Relaxed structures: amorphous W76Si24

A learned potential made each cell by melting and quenching, and DFT then relaxed it at 0 K.

A cell of the glass, with its volume free (24 Si and 76 W atoms), relaxed in r2SCAN:
100
Lattice="11.5586 0 0 0 11.5586 0 0 0 11.5586" pbc="T T T"
W 10.502 4.38 0.214
W 8.285 6.123 0.22
Si 4.166 3.339 0.529
W 2.392 10.003 0.48
W 5.354 10.409 0.536
W 1.374 5.858 0.638
Si 7.903 1.167 0.662
W 3.678 7.568 0.893
W 7.731 3.615 1.08
W 9.457 8.382 1.084
W 10.386 1.923 1.195
W 0.605 8.341 1.21
Si 10.799 10.543 1.178
W 5.601 5.443 1.329
W 6.49 8.184 1.937
W 8.261 10.61 1.935
Si 3.775 11.424 2.051
W 5.442 1.749 2.211
W 2.267 1.91 2.16
W 10.671 6.24 2.347
W 3.105 4.589 2.367
W 0.458 3.938 2.488
W 1.256 10.959 2.72
Si 2.179 7.046 2.805
W 8.025 6.25 2.864
Si 9.448 3.894 2.995
W 3.713 9.117 3.088
W 8.18 1.441 3.196
W 6.771 3.869 3.515
W 6.003 10.781 3.496
Si 10.209 10.791 3.569
W 4.743 6.255 3.746
W 10.829 1.811 3.851
W 8.42 8.914 3.932
W 0.501 8.608 3.975
Si 4.358 2.918 4.152
W 3.523 0.522 4.377
Si 5.85 8.35 4.364
W 1.874 2.707 4.702
W 1.563 5.727 4.711
W 9.971 6.745 4.849
W 11.042 4.252 5.138
Si 2.538 9.859 5.182
W 0.471 11.359 5.23
W 6.478 1.281 5.252
Si 7.548 5.765 5.348
W 8.707 3.116 5.536
Si 3.493 7.655 5.476
W 9.015 0.185 5.708
Si 3.604 4.956 5.779
W 5.848 4.032 5.9
W 10.191 9.336 5.904
Si 0.488 7.348 6.131
W 6.948 9.628 6.079
Si 11.285 1.903 6.31
Si 4.804 11.095 6.257
W 3.911 2.312 6.734
W 5.72 6.99 6.717
Si 9.732 5.436 6.885
W 2.408 0.197 6.983
W 1.613 3.956 7.083
W 8.346 7.499 7.174
W 0.925 9.471 7.39
Si 6.891 11.553 7.511
W 2.374 6.535 7.628
W 3.738 9.175 7.584
W 7.649 4.368 7.805
W 8.786 1.553 7.914
W 10.628 3.472 8.021
W 4.665 4.913 8.108
W 11.187 0.186 8.21
W 8.997 10.148 8.172
W 6.157 2.312 8.334
W 11.038 7.438 8.387
W 1.595 1.922 8.85
W 6.283 9.124 8.824
W 4.529 0.224 8.924
Si 6.982 6.479 9.025
Si 4.403 7.237 9.037
W 9.467 5.475 9.407
W 2.089 10.705 9.432
W 3.746 3.072 9.585
W 0.853 5.049 9.566
W 7.21 0.014 9.945
W 8.825 8.154 9.882
W 1.905 7.83 10.005
Si 10.976 2.337 10.186
W 8.487 2.772 10.222
Si 4.081 9.343 10.238
W 11.366 9.479 10.217
W 6.226 4.439 10.366
W 9.679 0.019 10.623
W 3.615 5.513 10.783
Si 10.942 6.891 10.997
W 5.964 7.433 11.02
W 5.837 1.847 11.052
W 0.692 0.496 11.236
W 3.348 0.961 11.232
Si 7.489 9.462 11.381
W 1.542 3.208 11.52

A cell of the glass, with its volume free (24 Si and 76 W atoms), relaxed in r2SCAN:
100
Lattice="11.5544 0 0 0 11.5544 0 0 0 11.5544" pbc="T T T"
W 5.591 0.046 0.212
W 10.036 1.596 0.265
W 7.755 6.519 0.321
W 2.305 7.062 0.283
Si 3.877 9.399 0.342
W 4.09 2.687 0.417
Si 11.286 3.709 0.529
W 6.108 4.51 0.465
W 8.353 11.197 0.688
W 10.576 6.123 0.831
W 11.431 10.974 0.971
W 7.238 2.076 1.103
W 6.561 9.089 1.059
W 2.826 0.339 1.165
W 1.984 4.399 1.412
Si 4.064 5.632 1.41
Si 10.965 8.522 1.592
W 1.771 9.297 1.826
Si 9.599 3.087 2.217
Si 5.057 1.324 2.375
W 0.526 1.978 2.401
Si 8.639 7.4 2.376
W 4.014 7.992 2.55
Si 4.629 10.447 2.464
Si 1.427 6.742 2.608
W 6.04 6.444 2.695
W 9.692 0.736 2.828
W 5.294 3.767 2.777
W 8.059 4.809 2.783
W 11.397 4.786 2.994
W 9.171 9.704 2.954
W 6.955 11.439 3.068
W 3.057 2.318 3.441
Si 0 10.285 3.706
W 2.388 11.21 3.721
W 3.204 5.351 3.817
W 6.503 9.023 3.83
W 10.948 7.573 3.886
W 7.498 2.348 3.958
Si 1.106 3.326 4.51
W 2.18 8.165 4.552
Si 9.829 5.523 4.693
W 7.79 6.951 4.734
W 10.06 2.975 4.848
W 5.061 1.533 4.985
W 4.456 10.214 5.077
W 4.989 7.182 5.205
W 9.168 0.223 5.295
W 0.207 0.894 5.339
W 5.504 4.463 5.277
Si 7.929 4.296 5.47
Si 8.747 9.266 5.519
Si 6.769 11.189 5.612
W 0.61 5.515 5.749
W 3.067 3.675 6.066
W 1.647 10.295 6.132
Si 2.901 6.353 6.209
Si 0.337 8.081 6.242
W 2.936 1.063 6.555
W 9.587 7.1 6.641
W 7.415 2.073 6.792
W 6.541 8.761 6.84
W 0.661 3.094 7.024
W 9.799 4.456 7.141
W 3.704 8.681 7.052
W 7.199 6.008 7.231
Si 10.774 10.783 7.164
Si 4.857 2.447 7.484
W 9.929 1.61 7.569
W 8.267 10.845 7.705
W 5.404 11.492 7.716
W 4.661 4.96 7.847
Si 2.108 5.162 8.121
W 0.089 6.592 8.297
Si 3.002 10.652 8.297
W 0.946 0.725 8.408
W 0.853 9.276 8.438
Si 5.232 7.304 8.576
W 9.735 8.82 8.691
Si 8.277 3.587 8.878
W 2.632 2.975 9.105
W 2.759 7.478 9.309
W 10.914 3.109 9.508
W 7.412 7.997 9.528
W 9.511 5.931 9.581
W 6.606 5.361 9.679
W 5.017 9.609 9.654
W 8.245 1.261 9.827
W 5.855 2.745 9.795
W 3.755 0.832 9.871
W 10.558 11.147 9.91
Si 7.369 10.447 10.104
W 3.78 5.028 10.387
W 0.915 5.194 10.426
W 1.898 10.416 10.611
W 0.123 8.077 10.683
W 1.181 1.72 11.083
W 5.158 7.198 11.307
W 8.746 3.982 11.393
W 9.143 8.763 11.493

A cell of the glass, with its volume free (24 Si and 76 W atoms), relaxed in r2SCAN:
100
Lattice="11.546 0 0 0 11.546 0 0 0 11.546" pbc="T T T"
W 4.856 0.561 0
W 10.939 4.95 0.254
Si 5.965 4.949 0.379
W 7.727 0.159 0.49
W 1.559 7.125 0.507
Si 1.879 4.324 0.71
W 5.961 7.456 0.661
Si 10.118 0.603 0.798
W 2.31 1.606 0.888
W 8.408 6.009 0.991
Si 5.192 9.879 1.097
W 2.385 10.238 1.073
Si 9.095 3.61 1.387
W 10.491 7.701 1.389
W 8.002 9.33 1.633
W 11.493 2.744 1.72
W 11.216 10.201 1.903
W 5.004 2.398 2.054
W 4.029 5.175 2.057
W 3.656 7.87 2.085
Si 7.486 1.971 2.199
W 0.93 5.636 2.607
W 6.94 4.434 2.678
W 6.117 11.463 2.877
W 9.02 0.211 3.052
W 1.737 0.281 3.091
W 2.494 3.151 3.111
W 9.904 5.453 3.313
W 7.894 7.193 3.29
W 1.448 8.721 3.445
W 5.815 8.81 3.358
Si 3.732 10.29 3.423
Si 10.091 8.587 3.723
Si 11.145 1.532 3.909
W 5.461 6.301 3.944
W 9.187 3.01 3.963
W 3.943 1.197 4.277
Si 4.942 3.758 4.312
W 2.806 5.763 4.413
W 8.016 9.903 4.471
W 11.434 10.627 4.645
W 6.862 1.789 4.688
W 0.48 3.898 4.656
Si 7.719 4.946 5.006
W 0.145 6.961 4.983
W 3.683 8.247 5.037
W 1.273 1.506 5.701
W 8.952 7.11 5.69
W 5.49 10.619 5.678
W 2.654 10.743 5.804
W 9.482 0.677 5.867
W 3.022 3.465 5.957
W 6.407 7.898 6.038
W 10.239 4.837 6.224
W 10.037 9.325 6.441
Si 8.521 2.964 6.489
W 4.709 5.787 6.51
W 1.17 8.744 6.612
Si 4.268 1.259 6.759
W 5.868 3.441 6.796
W 1.739 5.927 6.89
Si 7.88 10.32 6.871
W 6.798 0.931 7.193
W 0.126 11.302 7.376
Si 0.863 3.638 7.488
W 7.629 5.454 7.472
W 3.864 8.579 7.59
Si 10.87 7.003 7.654
W 10.644 2.013 8.071
Si 6.127 9.39 8.076
W 2.097 1.401 8.218
W 3.299 3.855 8.525
W 8.42 8.278 8.462
Si 2.078 10.2 8.537
Si 3.582 6.375 8.633
W 4.46 11.093 8.672
W 9.111 11.427 8.839
W 7.902 2.868 8.934
W 11.085 9.336 8.891
W 10.425 4.671 8.96
W 5.09 2.131 9.155
Si 5.754 4.578 9.225
W 5.911 7.16 9.221
W 1.665 7.806 9.266
Si 6.831 0.558 9.72
W 1.44 5.313 9.845
W 8.141 5.409 10.02
W 0.947 2.822 10.271
W 10.586 7.094 10.273
W 0.15 0.262 10.409
Si 2.7 0.093 10.451
W 6.603 9.703 10.495
W 3.767 9.004 10.594
W 9.803 2.462 10.76
Si 8.169 7.826 10.923
W 3.842 6.15 11.045
W 9.595 9.877 11.013
W 3.931 3.373 11.167
Si 0.54 9.226 11.202
W 6.905 2.757 11.352

A cell of the glass, with its volume free (24 Si and 76 W atoms), relaxed in r2SCAN:
100
Lattice="11.5386 0 0 0 11.5386 0 0 0 11.5386" pbc="T T T"
W 5.166 5.69 0.086
Si 2.504 5.042 0.162
W 7.732 7.256 0.337
Si 8.017 9.767 0.531
W 3.628 10.406 0.692
Si 10.524 3.645 0.791
W 2.951 7.324 0.941
W 0.948 8.935 0.892
W 10.429 10.909 0.872
W 8.644 1.668 1
W 1.395 2.997 1.06
W 5.453 8.347 1.076
W 7.836 4.412 1.189
W 0.394 5.779 1.175
W 6.222 11.429 1.273
W 3.995 1.738 1.46
W 1.546 0.056 1.768
W 10.057 8.315 1.829
Si 5.413 4.102 1.946
W 10.988 1.455 2.549
Si 8.395 11.359 2.592
Si 2.38 4.676 2.682
W 9.474 5.911 2.744
W 6.615 6.351 2.714
W 6.636 1.997 2.856
Si 9.308 3.372 2.929
W 7.622 8.876 2.927
Si 5.226 9.905 2.999
W 4.048 6.372 3.059
W 2.866 9.221 3.219
Si 0.305 9.638 3.164
W 1.226 7.075 3.301
W 2.114 2.325 3.521
W 3.911 0.352 3.649
W 0.066 4.417 3.629
W 4.498 3.249 4.07
Si 9.995 8.029 4.322
W 7.413 4.087 4.362
W 9.856 10.588 4.371
W 8.965 1.526 4.486
W 6.635 11.213 4.574
W 1.201 11.478 4.576
Si 0 2.262 4.843
W 5.454 8.209 4.827
W 7.936 6.691 4.963
Si 5.431 5.648 5.065
W 2.616 4.83 5.289
Si 0.34 6.199 5.436
W 2.952 7.494 5.526
Si 9.696 4.896 5.58
W 0.659 8.817 5.64
Si 6.846 2.062 5.696
W 7.977 9.213 5.735
W 3.315 10.311 5.811
W 2.545 1.818 6.176
W 5.068 0.636 6.547
W 5.051 3.595 6.569
W 10.845 1.029 6.698
W 0.362 3.838 6.738
W 9.789 7.296 6.848
Si 10.191 10.048 6.83
W 8.217 0.167 6.902
W 8.944 2.933 7.061
W 7.31 5.025 7.231
Si 6.923 7.477 7.167
W 5.248 9.331 7.233
W 4.439 6.354 7.309
W 1.166 10.849 7.391
W 1.281 6.34 7.718
W 2.725 4.075 8.004
W 2.552 8.616 8.124
Si 4.111 1.947 8.423
W 10.055 5.166 8.439
W 6.91 2.258 8.523
W 11.345 8.619 8.473
W 8.203 9.398 8.467
Si 6.313 11.284 8.536
Si 10.84 2.536 8.687
W 1.558 1.591 8.788
W 5.222 4.33 9.095
W 3.589 10.927 9.081
W 10.433 11.34 9.124
Si 8.702 7.134 9.248
W 5.984 7.218 9.515
W 3.198 6.194 9.649
W 0.646 4.265 9.993
W 7.497 5.017 10.04
W 9.089 3.032 10.281
W 1.127 10.344 10.266
W 8.061 0.192 10.361
W 0.702 7.214 10.448
Si 3.701 8.569 10.374
W 5.994 9.747 10.403
W 3.476 3.131 10.639
Si 5.03 0.675 10.728
W 9.999 8.863 10.711
Si 2.394 0.917 11.094
W 11.288 1.452 11.056
W 9.847 5.844 11.224
W 6.295 2.689 11.401

A cell of the glass, with its volume free (24 Si and 76 W atoms), relaxed in r2SCAN:
100
Lattice="11.5538 0 0 0 11.5538 0 0 0 11.5538" pbc="T T T"
W 6.731 6.442 0.098
W 1.877 8.813 0.144
W 5.443 1.788 0.568
W 10.822 9.006 0.615
Si 9.281 6.943 0.721
W 8.024 9.356 0.665
W 9.854 0.236 0.755
Si 4.95 4.327 0.831
W 0.869 1.957 0.899
W 3.702 6.461 1.118
W 5.518 8.554 1.119
W 0.845 6.466 1.42
Si 5.511 10.958 1.542
W 9.953 2.729 1.638
W 7.451 4.071 1.562
W 2.816 11.37 1.84
Si 3.341 2.377 1.907
W 7.648 0.827 2
Si 0.315 11.04 1.997
Si 3.217 8.833 2.295
W 9.865 5.147 2.437
Si 0.581 4.13 2.462
Si 5.691 5.734 2.474
W 7.725 7.168 2.646
W 0.846 8.695 2.885
Si 10.277 7.498 3.019
W 9.619 9.982 3.08
W 5.531 3.171 3.228
Si 2.611 6.737 3.352
W 6.91 9.791 3.406
W 1.265 1.996 3.541
W 2.909 4.319 3.537
Si 5.828 0.721 3.665
W 10.342 0.925 3.692
W 4.903 7.618 3.793
W 8.312 2.952 3.984
W 4.275 10.342 3.977
Si 8.074 0.244 4.432
W 0.527 6.09 4.393
W 1.311 10.838 4.361
W 3.622 1.434 4.508
W 10.718 3.445 4.71
W 6.301 5.186 4.86
W 9.123 6.16 4.936
Si 7.076 7.668 4.93
W 2.473 8.46 5.198
W 10.983 8.38 5.377
Si 4.252 3.793 5.578
W 6.343 2.315 5.702
Si 10.607 10.911 5.71
W 8.424 9.546 5.814
W 3.519 6.178 5.925
W 6.099 11.281 6.011
W 1.71 3.804 6.067
W 0.857 1.229 6.157
W 3.289 10.856 6.347
W 9.129 1.332 6.356
W 8.494 4.238 6.438
Si 11.1 5.217 6.432
W 5.322 8.745 6.375
W 0.932 9.729 7.026
W 3.788 1.838 7.132
W 1.309 6.815 7.349
W 7.807 7.376 7.289
W 5.898 4.271 7.543
W 10.815 2.949 7.625
Si 5.278 6.712 7.747
Si 10.008 8.895 7.844
W 6.613 1.502 8.172
W 3.209 4.57 8.197
W 7.697 10.21 8.223
W 11.247 0.16 8.295
W 9.787 5.824 8.336
W 3.26 8.572 8.306
W 5.037 10.843 8.429
W 2.339 11.397 8.729
Si 0.664 4.77 8.821
Si 8.847 0.819 8.871
W 8.505 3.287 8.951
W 1.493 2.406 9.203
Si 7.331 5.758 9.21
W 0.46 9.004 9.503
W 4.495 1.82 9.587
W 6.217 8.415 9.603
W 4.778 5.719 9.986
W 8.805 7.864 9.99
W 9.73 10.422 10.076
W 2.184 6.42 10.18
W 10.496 1.969 10.351
W 6.328 3.654 10.411
W 11.232 6.673 10.454
Si 4.032 8.061 10.712
W 6.787 11.318 10.666
W 4.145 10.62 10.938
W 9.058 4.76 11.045
W 0.764 11.267 10.959
Si 2.826 1.178 11.19
W 2.865 3.786 11.171
Si 8.131 2.189 11.399
W 0.242 4.32 11.425

A cell of the glass, with its volume free (24 Si and 76 W atoms), relaxed in r2SCAN:
100
Lattice="11.5632 0 0 0 11.5632 0 0 0 11.5632" pbc="T T T"
W 6.324 7.784 0.001
W 8.712 1.328 0.178
W 3.755 7.398 0.235
W 7.724 10.264 0.586
W 3.455 0.558 0.671
W 7.788 5.599 0.66
W 6.941 3.104 0.887
W 1.858 9.958 0.878
W 10.419 10.772 0.874
Si 0.224 3.973 1.033
W 4.781 5.094 1.209
W 10.481 6.116 1.301
W 6.07 0.659 1.448
Si 11.402 8.441 1.442
W 11.092 1.646 1.46
W 4.795 9.564 1.5
W 2.442 3.197 1.744
Si 8.225 7.838 1.753
W 1.689 5.863 1.86
W 9.072 3.612 2.564
W 4.779 2.589 2.707
W 5.817 7.179 2.66
W 2.613 8.184 2.701
Si 1.526 1.103 2.819
W 8.802 0.481 2.912
Si 6.577 4.679 2.889
Si 6.792 10.131 2.899
W 0.359 10.349 3.191
W 3.22 10.945 3.163
W 9.363 9.408 3.306
W 11.311 4.353 3.507
W 3.917 5.126 3.572
W 8.982 6.264 3.685
W 11.55 7.438 3.761
Si 6.443 1.187 3.956
W 10.927 1.777 4.173
W 2.645 2.725 4.456
Si 1.643 5.437 4.499
Si 7.415 8.159 4.551
W 5.031 9.196 4.573
Si 7.659 4.278 4.836
Si 3.442 7.235 4.885
W 5.879 6.235 5.203
W 2.211 9.466 5.171
W 7.265 10.718 5.237
Si 10.047 11.099 5.174
W 5.401 3.277 5.261
W 4.448 0.156 5.361
W 1.435 0.492 5.454
W 8.377 1.721 5.476
W 9.814 3.808 5.765
W 11.109 5.974 5.919
W 9.499 8.661 5.897
Si 0.38 8.239 6.235
W 3.389 5.071 6.306
W 0.95 3.355 6.358
W 8.363 6.248 6.499
W 3.599 2.169 6.883
W 10.757 1.279 6.981
W 3.951 8.129 7.096
W 6.797 8.347 7.054
W 6.359 1.452 7.241
Si 7.621 3.831 7.301
W 11.413 10.338 7.5
W 8.411 11.026 7.452
W 5.513 10.594 7.592
W 2.858 10.704 7.62
W 5.64 5.503 7.701
Si 1.117 5.38 7.797
W 1.528 1.277 8.22
W 9.889 4.79 8.331
Si 1.684 8.66 8.414
Si 9.204 8.782 8.43
W 11.165 7.25 8.541
W 9.008 2.125 8.655
Si 5.233 3.046 8.819
W 2.858 3.823 8.843
Si 0.018 3.127 8.888
W 2.935 6.577 9.071
W 7.744 6.584 9.185
Si 5.316 7.638 9.183
W 3.953 0.919 9.45
W 7.046 9.478 9.55
W 6.805 0.938 9.845
W 7.399 3.78 9.888
W 9.188 10.949 9.883
W 3.634 9.409 10.044
W 11.141 0.941 10.152
W 0.524 5.165 10.319
W 5.281 5.303 10.265
W 0.029 9.679 10.268
Si 1.872 11.405 10.367
Si 9.684 5.918 10.491
W 1.639 2.439 10.817
Si 5.381 10.845 10.947
W 9.954 3.49 11.09
W 1.265 7.509 11.12
W 9.377 8.296 11.063
Si 2.846 4.942 11.205
W 4.532 2.822 11.266
